MgZnCuInS4 (I-4)

MgZnCuInS4 was modelled from Mg2CuInS4 (I-42m; itself a constructed crystal) by replacing 50% of the Mg by Zn in an ordered pattern.

How was it computed?
Our DFT code relaxed the cell in r2SCAN, with our DFT code's soft PAW datasets, plane waves to 500 eV, Gaussian smearing of 0.02 eV. That geometry also served for the hybrid HSE06 (our DFT code). A copy was also relaxed with PBEsol (VASP).

Computing times, on virtual CPUs of a shared AMD EPYC server
Method | k-points | One run
r2SCAN (our DFT code) | 6×6×6 | 74 s on 1 CPU
PBEsol (VASP) | 6×6×6 | not given
r2SCAN-L (VASP) | 6×6×6 | not given
r2SCAN+D3(BJ)-ATM (our DFT code) | 6×6×6 | 40 s on 1 CPU
MN12-SX (VASP) | 4×4×4 | not given
HSE06 (our DFT code) | 4×4×4 | 73 s on 2 CPUs
One run is the wall time to compute the 8-atom cell from scratch, at fixed geometry with those k-points, plus any analysis of its bands, orbitals and charges, which differs between methods.

The formation energy's elemental references include the S8 molecule.

Where are the atoms?
The crystal is tetragonal (I-4). Its primitive cell in JSON:
{"lattice_angstrom": [[-2.7695, 2.7695, 5.5138], [2.7695, -2.7695, 5.5138], [2.7695, 2.7695, -5.5138]], "species": ["Zn", "Mg", "S", "S", "S", "S", "Cu", "In"], "fractional": [[0.25, 0.75, 0.5], [0.75, 0.25, 0.5], [0.896, 0.3706, 0.0158], [0.6294, 0.6452, 0.5253], [0.3548, 0.8802, 0.9842], [0.1198, 0.104, 0.4747], [0.0, 0.0, 0.0], [0.5, 0.5, 0.0]]}

What does the calculation predict?
Band gap (eV): r2SCAN gives 1.39, HSE06 gives 2.25, PBEsol gives 0.99
Formation energy (eV/atom): r2SCAN gives −0.985, PBEsol gives −0.804
Volume per atom (Å³): r2SCAN gives 21.15, PBEsol gives 20.80
Mean static permittivity: r2SCAN gives 8.7
Bulk modulus (GPa): PBEsol gives 71
Harmonic-mean electron mass (m_e): r2SCAN gives 0.197, PBEsol gives 0.152

In r2SCAN the gap is direct; the valence edge is mainly Cu d and S p.

What is known of its stability?
At 0 K, r2SCAN finds no imaginary vibration at the zone centre.